Relaxed structures: P42/mnm CoGa3(100) on F-43m CdTe(110)

3 cells of CoGa3(100) on 4 of CdTe(110), with [001] along [001]; the film is strained by +2.7% and −0.1% in the plane and −0.9% along its normal. The learned potential PET-MAD placed the film on the substrate, for up to three pairs of terminations. DFT then relaxed up to 6 Å on each side of the interface, with the rest of the substrate held and the rest of the film rigid, and the same atoms of each slab alone.

The strained slab of P42/mnm CoGa3(100) alone (24 Co and 72 Ga atoms), relaxed in r2SCAN+rVV10:
96
Lattice="0 6.5269 0 -18.4609 0 0 0 0 25.6" pbc="T T F"
Ga -17.427 3.897 6.681
Ga -11.273 3.897 6.681
Ga -5.12 3.897 6.681
Ga -13.987 2.23 7.754
Ga -7.834 2.23 7.754
Ga -1.68 2.23 7.754
Ga -13.987 5.518 7.754
Ga -7.833 5.518 7.754
Ga -1.68 5.518 7.754
Co -15.597 0.61 7.867
Co -9.444 0.61 7.867
Co -3.29 0.61 7.867
Ga -17.038 2.228 8.805
Ga -10.884 2.228 8.805
Ga -4.731 2.228 8.805
Co -12.751 3.874 8.845
Co -6.597 3.874 8.845
Co -0.443 3.874 8.845
Ga -17.036 5.528 8.823
Ga -10.882 5.527 8.823
Ga -4.729 5.528 8.823
Ga -14.867 0.613 9.947
Ga -8.713 0.613 9.947
Ga -2.559 0.613 9.947
Ga -14.895 3.872 9.875
Ga -8.741 3.872 9.875
Ga -2.587 3.872 9.875
Ga -12.735 2.325 10.788
Ga -6.581 2.325 10.788
Ga -0.427 2.325 10.788
Co -17.007 3.874 10.793
Co -10.854 3.874 10.793
Co -4.7 3.874 10.793
Ga -12.74 5.417 10.792
Ga -6.587 5.417 10.792
Ga -0.433 5.417 10.792
Co -13.879 0.611 11.998
Co -7.725 0.611 11.998
Co -1.572 0.611 11.998
Ga -15.807 2.203 11.983
Ga -9.653 2.203 11.983
Ga -3.5 2.203 11.983
Ga -15.808 5.546 11.982
Ga -9.655 5.546 11.982
Ga -3.501 5.546 11.982
Ga -17.927 0.613 12.924
Ga -11.774 0.613 12.924
Ga -5.62 0.613 12.924
Ga -17.923 3.873 12.931
Ga -11.769 3.873 12.931
Ga -5.615 3.873 12.931
Co -15.81 0.61 13.847
Co -9.656 0.61 13.847
Co -3.503 0.61 13.847
Ga -13.877 2.177 13.859
Ga -7.723 2.177 13.859
Ga -1.569 2.177 13.859
Ga -13.878 5.568 13.858
Ga -7.724 5.568 13.858
Ga -1.571 5.568 13.858
Co -12.718 3.873 15.034
Co -6.564 3.873 15.034
Co -0.41 3.873 15.034
Ga -16.994 2.285 15.054
Ga -10.84 2.285 15.054
Ga -4.686 2.285 15.054
Ga -16.998 5.46 15.053
Ga -10.844 5.46 15.053
Ga -4.691 5.46 15.053
Ga -14.791 0.609 15.913
Ga -8.638 0.609 15.913
Ga -2.484 0.609 15.913
Ga -14.818 3.873 15.974
Ga -8.665 3.873 15.974
Ga -2.511 3.873 15.974
Co -16.93 3.871 16.864
Co -10.776 3.871 16.864
Co -4.622 3.871 16.864
Ga -12.679 2.414 17.147
Ga -6.525 2.414 17.147
Ga -0.371 2.414 17.147
Ga -12.678 5.337 17.138
Ga -6.524 5.337 17.138
Ga -0.37 5.337 17.138
Co -13.981 0.61 17.977
Co -7.827 0.61 17.977
Co -1.673 0.61 17.977
Ga -15.804 2.151 18.084
Ga -9.65 2.151 18.084
Ga -3.497 2.151 18.084
Ga -15.797 5.585 18.082
Ga -9.644 5.585 18.082
Ga -3.49 5.585 18.082
Ga -18.016 0.609 18.965
Ga -11.862 0.609 18.965
Ga -5.709 0.609 18.965

The interface (40 Cd, 24 Co, 72 Ga and 40 Te atoms), relaxed in r2SCAN+rVV10:
176
Lattice="0 6.5269 0 -18.4609 0 0 0 0 48" pbc="T T F"
Te -13.848 5.041 6.985
Te -9.233 5.041 6.985
Te -4.618 5.041 6.985
Te -0.002 5.041 6.985
Cd -16.157 3.733 7.791
Cd -11.542 3.733 7.791
Cd -6.927 3.733 7.791
Cd -2.311 3.733 7.791
Cd -13.847 6.459 9.405
Cd -9.231 6.459 9.405
Cd -4.616 6.459 9.405
Cd -0.001 6.459 9.405
Te -16.156 1.579 9.533
Te -11.541 1.579 9.533
Te -6.926 1.579 9.533
Te -2.31 1.579 9.533
Cd -16.153 3.264 11.795
Cd -11.538 3.264 11.795
Cd -6.923 3.264 11.795
Cd -2.308 3.264 11.795
Te -13.846 4.895 11.795
Te -9.23 4.895 11.795
Te -4.615 4.895 11.795
Te 0 4.895 11.795
Cd -13.846 0 14.103
Cd -9.23 0 14.103
Cd -4.615 0 14.103
Cd 0 0 14.103
Te -16.153 1.632 14.103
Te -11.538 1.632 14.103
Te -6.923 1.632 14.103
Te -2.308 1.632 14.103
Cd -16.153 3.264 16.411
Cd -11.538 3.264 16.411
Cd -6.923 3.264 16.411
Cd -2.308 3.264 16.411
Te -13.846 4.895 16.411
Te -9.23 4.895 16.411
Te -4.615 4.895 16.411
Te 0 4.895 16.411
Cd -13.846 0 18.718
Cd -9.23 0 18.718
Cd -4.615 0 18.718
Cd 0 0 18.718
Te -16.153 1.632 18.718
Te -11.538 1.632 18.718
Te -6.923 1.632 18.718
Te -2.308 1.632 18.718
Cd -16.153 3.264 21.026
Cd -11.538 3.264 21.026
Cd -6.923 3.264 21.026
Cd -2.308 3.264 21.026
Te -13.846 4.895 21.026
Te -9.23 4.895 21.026
Te -4.615 4.895 21.026
Te 0 4.895 21.026
Cd -13.846 0 23.333
Cd -9.23 0 23.333
Cd -4.615 0 23.333
Cd 0 0 23.333
Te -16.153 1.632 23.333
Te -11.538 1.632 23.333
Te -6.923 1.632 23.333
Te -2.308 1.632 23.333
Cd -6.994 3.458 25.409
Cd -2.288 3.401 25.509
Cd -11.466 3.263 25.646
Te -4.63 4.974 25.63
Cd -16.134 3.279 25.661
Te -13.804 4.859 25.694
Te -9.245 5.011 25.729
Te -18.444 4.984 25.769
Te -11.361 1.145 27.595
Te -16.18 1.251 27.617
Cd -4.629 0.336 27.712
Te -6.95 1.929 27.784
Te -2.222 1.885 27.896
Cd -13.731 6.095 28.309
Cd -0.867 5.648 28.406
Cd -8.714 6.292 28.43
Ga -8.409 3.735 29.278
Ga -10.383 2.371 29.668
Ga -16.46 2.713 29.68
Ga -3.662 5.398 29.674
Ga -3.75 2.857 29.818
Ga -16.071 5.29 29.815
Ga -5.878 0.361 30.591
Ga -5.992 3.8 30.687
Ga -18.074 0.187 30.772
Ga -12.282 0.429 30.835
Ga -0.111 3.651 30.76
Ga -12.329 3.754 30.754
Co -1.654 5.338 30.838
Co -13.929 5.373 30.809
Co -7.719 5.366 30.759
Ga -9.132 0.543 31.6
Ga -15.223 0.631 31.696
Ga -2.92 0.622 31.676
Co -17.133 2.099 31.894
Co -11.028 2.064 31.907
Co -4.793 2.094 31.868
Ga -15.125 3.607 31.893
Ga -9.126 3.796 31.949
Ga -2.826 3.73 32.105
Ga -6.966 2.036 32.727
Ga -0.764 1.945 32.886
Ga -13.132 5.356 32.93
Ga -6.941 5.431 32.873
Ga -0.773 5.423 32.915
Ga -13.071 2.075 33
Ga -17.046 0.494 33.793
Ga -10.86 0.458 33.757
Ga -4.763 0.512 33.751
Co -15.224 2.079 33.809
Co -9.042 2.081 33.768
Co -2.888 2.054 33.813
Ga -17.125 3.638 33.766
Ga -10.971 3.616 33.813
Ga -4.87 3.578 33.799
Ga -7.845 3.767 34.941
Co -5.941 5.358 34.945
Ga -14.02 0.396 34.992
Ga -7.858 0.419 34.977
Ga -1.719 0.39 35.012
Ga -14.038 3.768 35.005
Ga -1.686 3.756 34.968
Co -18.242 5.34 34.975
Co -12.096 5.349 34.974
Ga -16.13 2.079 35.92
Ga -9.977 2.079 35.92
Ga -3.823 2.079 35.92
Ga -16.135 5.346 35.913
Ga -9.981 5.346 35.913
Ga -3.828 5.346 35.913
Co -14.025 5.343 36.842
Co -7.871 5.343 36.842
Co -1.718 5.343 36.842
Ga -18.234 0.382 36.855
Ga -12.08 0.382 36.855
Ga -5.926 0.382 36.855
Ga -18.235 3.775 36.855
Ga -12.082 3.775 36.855
Ga -5.928 3.775 36.855
Co -17.068 2.079 38.013
Co -10.914 2.079 38.013
Co -4.761 2.079 38.013
Ga -15.241 0.479 38.055
Ga -9.087 0.479 38.055
Ga -2.933 0.479 38.055
Ga -15.245 3.678 38.054
Ga -9.091 3.678 38.054
Ga -2.938 3.678 38.054
Ga -12.992 5.342 38.893
Ga -6.839 5.342 38.893
Ga -0.685 5.342 38.893
Ga -12.994 2.079 38.955
Ga -6.841 2.079 38.955
Ga -0.687 2.079 38.955
Co -15.148 2.078 39.866
Co -8.994 2.078 39.866
Co -2.841 2.078 39.866
Ga -16.965 0.535 40.311
Ga -10.812 0.535 40.311
Ga -4.658 0.535 40.311
Ga -16.963 3.629 40.307
Ga -10.809 3.629 40.307
Ga -4.656 3.629 40.307
Ga -13.965 0.438 41.041
Ga -7.812 0.438 41.041
Ga -1.658 0.438 41.041
Ga -13.96 3.716 41.04
Ga -7.806 3.716 41.04
Ga -1.652 3.716 41.04
Co -12.316 5.345 40.963
Co -6.162 5.345 40.963
Co -0.008 5.345 40.963

The strained slab of P42/mnm CoGa3(100) alone (24 Co and 72 Ga atoms), relaxed in r2SCAN+rVV10:
96
Lattice="0 6.5269 0 -18.4609 0 0 0 0 25.6" pbc="T T F"
Ga -16.339 1.993 6.965
Ga -4.025 1.97 6.959
Ga -10.168 2.206 6.97
Ga -9.663 4.78 7.051
Ga -15.815 5.938 7.054
Ga -3.504 5.92 7.056
Ga -18.252 0.24 8.188
Ga -5.965 0.214 8.15
Ga -12.302 0.458 8.227
Ga -6.143 3.712 8.227
Ga -0.026 3.733 8.189
Ga -12.119 3.959 8.152
Co -7.814 5.298 8.348
Co -13.969 5.409 8.348
Co -1.666 5.348 8.35
Ga -9.162 0.526 9.099
Ga -3.009 3.616 9.135
Ga -15.321 3.657 9.085
Co -11.011 2.087 9.348
Ga -15.184 0.6 9.399
Ga -2.867 0.573 9.372
Co -17.17 2.119 9.351
Co -4.858 2.07 9.354
Ga -9.022 3.579 9.393
Ga -6.968 1.955 10.336
Ga -13.123 2.223 10.332
Ga -0.804 2.116 10.367
Ga -13.147 5.335 10.414
Ga -6.995 5.365 10.415
Ga -0.836 5.353 10.414
Ga -10.969 0.537 11.236
Ga -4.814 3.628 11.241
Ga -17.084 3.675 11.24
Ga -4.823 0.54 11.29
Ga -17.157 0.579 11.283
Co -15.235 2.106 11.283
Co -9.083 2.072 11.282
Co -2.929 2.078 11.281
Ga -10.974 3.626 11.289
Ga -14.011 0.439 12.474
Ga -7.881 0.403 12.482
Ga -1.713 0.421 12.485
Ga -7.859 3.738 12.475
Ga -14.035 3.774 12.483
Ga -1.723 3.762 12.474
Co -18.253 5.349 12.456
Co -5.946 5.331 12.456
Co -12.099 5.366 12.455
Ga -16.137 2.088 13.41
Ga -9.984 2.088 13.41
Ga -3.83 2.088 13.41
Ga -16.142 5.355 13.403
Ga -9.988 5.355 13.403
Ga -3.835 5.355 13.403
Ga -18.241 0.391 14.345
Ga -12.087 0.391 14.345
Ga -5.934 0.391 14.345
Ga -18.243 3.784 14.345
Ga -12.089 3.784 14.345
Ga -5.935 3.784 14.345
Co -14.032 5.352 14.332
Co -7.878 5.352 14.332
Co -1.725 5.352 14.332
Ga -15.248 0.488 15.545
Ga -9.094 0.488 15.545
Ga -2.941 0.488 15.545
Co -17.075 2.089 15.503
Co -10.921 2.089 15.503
Co -4.768 2.089 15.503
Ga -15.252 3.687 15.544
Ga -9.098 3.687 15.544
Ga -2.945 3.687 15.544
Ga -13.001 2.088 16.445
Ga -6.848 2.088 16.445
Ga -0.694 2.088 16.445
Ga -12.999 5.351 16.383
Ga -6.846 5.351 16.383
Ga -0.692 5.351 16.383
Co -15.155 2.087 17.356
Co -9.001 2.087 17.356
Co -2.848 2.087 17.356
Ga -16.972 0.544 17.801
Ga -10.819 0.544 17.801
Ga -4.665 0.544 17.801
Ga -16.97 3.638 17.797
Ga -10.816 3.638 17.797
Ga -4.663 3.638 17.797
Ga -13.972 0.447 18.531
Ga -7.819 0.447 18.531
Ga -1.665 0.447 18.531
Ga -13.967 3.725 18.53
Ga -7.813 3.725 18.53
Ga -1.659 3.725 18.53
Co -12.323 5.354 18.453
Co -6.169 5.354 18.453
Co -0.015 5.354 18.453

The interface (40 Cd, 24 Co, 72 Ga and 40 Te atoms), relaxed in r2SCAN+rVV10:
176
Lattice="0 6.5269 0 -18.4609 0 0 0 0 48" pbc="T T F"
Te -13.848 5.041 6.726
Te -9.233 5.041 6.726
Te -4.618 5.041 6.726
Te -0.002 5.041 6.726
Cd -16.157 3.733 7.533
Cd -11.542 3.733 7.533
Cd -6.927 3.733 7.533
Cd -2.311 3.733 7.533
Cd -13.847 6.459 9.146
Cd -9.231 6.459 9.146
Cd -4.616 6.459 9.146
Cd -0.001 6.459 9.146
Te -16.156 1.579 9.275
Te -11.541 1.579 9.275
Te -6.926 1.579 9.275
Te -2.31 1.579 9.275
Cd -16.153 3.264 11.537
Cd -11.538 3.264 11.537
Cd -6.923 3.264 11.537
Cd -2.308 3.264 11.537
Te -13.846 4.895 11.537
Te -9.23 4.895 11.537
Te -4.615 4.895 11.537
Te 0 4.895 11.537
Cd -13.846 0 13.845
Cd -9.23 0 13.845
Cd -4.615 0 13.845
Cd 0 0 13.845
Te -16.153 1.632 13.845
Te -11.538 1.632 13.845
Te -6.923 1.632 13.845
Te -2.308 1.632 13.845
Cd -16.153 3.264 16.152
Cd -11.538 3.264 16.152
Cd -6.923 3.264 16.152
Cd -2.308 3.264 16.152
Te -13.846 4.895 16.152
Te -9.23 4.895 16.152
Te -4.615 4.895 16.152
Te 0 4.895 16.152
Cd -13.846 0 18.46
Cd -9.23 0 18.46
Cd -4.615 0 18.46
Cd 0 0 18.46
Te -16.153 1.632 18.46
Te -11.538 1.632 18.46
Te -6.923 1.632 18.46
Te -2.308 1.632 18.46
Cd -16.153 3.264 20.767
Cd -11.538 3.264 20.767
Cd -6.923 3.264 20.767
Cd -2.308 3.264 20.767
Te -13.846 4.895 20.767
Te -9.23 4.895 20.767
Te -4.615 4.895 20.767
Te 0 4.895 20.767
Cd -13.846 0 23.075
Cd -9.23 0 23.075
Cd -4.615 0 23.075
Cd 0 0 23.075
Te -16.153 1.632 23.075
Te -11.538 1.632 23.075
Te -6.923 1.632 23.075
Te -2.308 1.632 23.075
Cd -16.139 3.417 25.178
Cd -6.787 3.472 25.195
Te -9.324 4.713 25.206
Te -13.787 4.926 25.38
Cd -2.249 3.248 25.468
Te -18.419 5 25.497
Te -4.51 4.986 25.469
Cd -11.556 3.021 25.582
Te -7.274 1.615 27.193
Cd -9.451 6.271 27.439
Cd -14.551 0.087 27.473
Te -2.154 1.167 27.484
Te -11.8 1.387 27.871
Cd -5.1 6.485 27.854
Te -16.175 2.668 27.985
Cd -17.892 6.458 27.993
Co -15.987 0.641 29.659
Ga -8.173 2.331 29.678
Co -10.021 0.715 29.792
Co -3.604 0.696 29.752
Ga -14.085 2.277 29.752
Ga -8.287 5.555 29.82
Ga -1.958 2.364 29.851
Ga -14.339 5.461 29.86
Ga -2.035 5.547 29.916
Ga -5.154 2.459 30.404
Ga -5.109 5.451 30.519
Ga -17.397 5.402 30.591
Ga -11.375 5.473 30.583
Ga -17.512 2.321 30.681
Ga -11.238 2.45 30.813
Co -6.999 3.975 30.918
Co -13.13 3.942 31.036
Co -0.821 3.952 30.996
Ga -15.316 0.758 31.836
Ga -9.2 0.699 31.881
Ga -3.028 0.752 31.901
Ga -15.262 3.924 31.941
Ga -2.965 3.936 31.957
Ga -9.078 3.987 31.974
Ga -6.883 2.388 32.726
Ga -6.889 5.589 32.738
Ga -0.786 2.415 32.847
Co -17.373 3.975 32.769
Co -11.209 3.962 32.81
Co -5.075 4.012 32.783
Ga -13.08 5.539 32.817
Ga -0.747 5.582 32.775
Ga -13.11 2.419 32.858
Co -14.261 0.698 33.934
Co -8.095 0.719 33.92
Ga -16.197 5.692 33.929
Co -1.951 0.708 33.959
Ga -16.198 2.269 33.959
Ga -10.014 2.284 33.976
Ga -3.907 2.284 33.959
Ga -10.037 5.673 33.975
Ga -3.886 5.691 33.954
Ga -18.287 0.719 34.903
Ga -12.133 0.719 34.903
Ga -5.98 0.719 34.903
Ga -18.282 3.979 34.91
Ga -12.129 3.979 34.91
Ga -5.975 3.979 34.91
Ga -14.267 2.294 35.842
Ga -8.113 2.294 35.842
Ga -1.959 2.294 35.842
Ga -14.267 5.662 35.837
Ga -8.114 5.662 35.837
Ga -1.96 5.662 35.837
Co -16.172 0.715 35.856
Co -10.018 0.715 35.856
Co -3.865 0.715 35.856
Ga -17.337 2.41 37.049
Ga -11.183 2.41 37.049
Ga -5.03 2.41 37.049
Co -13.078 3.979 37.021
Co -6.924 3.979 37.021
Co -0.77 3.979 37.021
Ga -17.343 5.547 37.049
Ga -11.19 5.547 37.049
Ga -5.036 5.547 37.049
Ga -15.189 0.712 37.913
Ga -9.035 0.712 37.913
Ga -2.881 0.712 37.913
Ga -15.19 3.983 37.976
Ga -9.036 3.983 37.976
Ga -2.883 3.983 37.976
Co -17.299 3.975 38.899
Co -11.145 3.975 38.899
Co -4.991 3.975 38.899
Ga -13.075 2.473 39.03
Ga -6.922 2.473 39.03
Ga -0.768 2.473 39.03
Ga -13.066 5.486 39.039
Ga -6.913 5.486 39.039
Ga -0.759 5.486 39.039
Co -14.315 0.715 39.954
Co -8.161 0.715 39.954
Co -2.007 0.715 39.954
Ga -16.121 2.227 40.117
Ga -9.968 2.227 40.117
Ga -3.814 2.227 40.117
Ga -16.113 5.716 40.123
Ga -9.96 5.716 40.123
Ga -3.806 5.716 40.123
Ga -18.402 0.74 41.034
Ga -12.249 0.74 41.034
Ga -6.095 0.74 41.034
Ga -18.2 3.963 41.284
Ga -12.046 3.963 41.284
Ga -5.893 3.963 41.284

The strained slab of P42/mnm CoGa3(100) alone (24 Co and 72 Ga atoms), relaxed in r2SCAN+rVV10:
96
Lattice="0 6.5269 0 -18.4609 0 0 0 0 25.6" pbc="T T F"
Co -16.038 0.715 7.125
Co -9.884 0.715 7.126
Co -3.73 0.715 7.126
Ga -14.38 2.328 7.062
Ga -8.226 2.328 7.062
Ga -2.073 2.328 7.062
Ga -14.38 5.629 7.063
Ga -8.226 5.629 7.063
Ga -2.072 5.629 7.063
Ga -17.511 2.453 7.814
Ga -11.357 2.453 7.814
Ga -5.203 2.453 7.815
Ga -17.509 5.503 7.816
Ga -11.356 5.503 7.816
Ga -5.203 5.504 7.815
Co -13.199 3.978 8.193
Co -7.045 3.978 8.193
Co -0.892 3.978 8.193
Ga -15.437 0.716 9.238
Ga -9.283 0.716 9.238
Ga -3.129 0.715 9.238
Ga -15.331 3.978 9.155
Ga -9.178 3.978 9.155
Ga -3.024 3.978 9.155
Ga -13.123 2.409 10.04
Ga -6.97 2.409 10.041
Ga -0.816 2.409 10.04
Co -17.431 3.978 10.036
Co -11.278 3.978 10.036
Co -5.124 3.978 10.036
Ga -13.123 5.547 10.041
Ga -6.969 5.547 10.041
Ga -0.816 5.547 10.041
Co -14.282 0.715 11.231
Co -8.129 0.715 11.231
Co -1.975 0.715 11.231
Ga -16.23 2.316 11.254
Ga -10.076 2.316 11.254
Ga -3.923 2.316 11.254
Ga -16.232 5.642 11.252
Ga -10.079 5.642 11.252
Ga -3.925 5.642 11.253
Ga -18.319 0.717 12.169
Ga -12.166 0.717 12.169
Ga -6.012 0.717 12.169
Ga -18.315 3.978 12.176
Ga -12.161 3.978 12.176
Ga -6.007 3.978 12.176
Co -16.204 0.714 13.122
Co -10.051 0.714 13.122
Co -3.897 0.714 13.122
Ga -14.299 2.293 13.107
Ga -8.145 2.293 13.107
Ga -1.992 2.293 13.107
Ga -14.3 5.661 13.103
Ga -8.146 5.661 13.103
Ga -1.992 5.661 13.103
Ga -17.369 2.409 14.315
Ga -11.216 2.409 14.315
Ga -5.062 2.409 14.315
Co -13.11 3.978 14.287
Co -6.956 3.978 14.287
Co -0.803 3.978 14.287
Ga -17.376 5.546 14.315
Ga -11.222 5.546 14.315
Ga -5.069 5.546 14.315
Ga -15.221 0.711 15.179
Ga -9.067 0.711 15.179
Ga -2.914 0.711 15.179
Ga -15.222 3.982 15.242
Ga -9.069 3.982 15.242
Ga -2.915 3.982 15.242
Co -17.331 3.974 16.165
Co -11.177 3.974 16.165
Co -5.024 3.974 16.165
Ga -13.107 2.471 16.296
Ga -6.954 2.471 16.296
Ga -0.8 2.471 16.296
Ga -13.098 5.485 16.305
Ga -6.945 5.485 16.305
Ga -0.791 5.485 16.305
Co -14.347 0.713 17.22
Co -8.193 0.713 17.22
Co -2.04 0.713 17.22
Ga -16.154 2.226 17.383
Ga -10 2.226 17.383
Ga -3.846 2.226 17.383
Ga -16.146 5.715 17.389
Ga -9.992 5.715 17.389
Ga -3.838 5.715 17.389
Ga -18.435 0.739 18.3
Ga -12.281 0.739 18.3
Ga -6.127 0.739 18.3
Ga -18.232 3.962 18.55
Ga -12.079 3.962 18.55
Ga -5.925 3.962 18.55
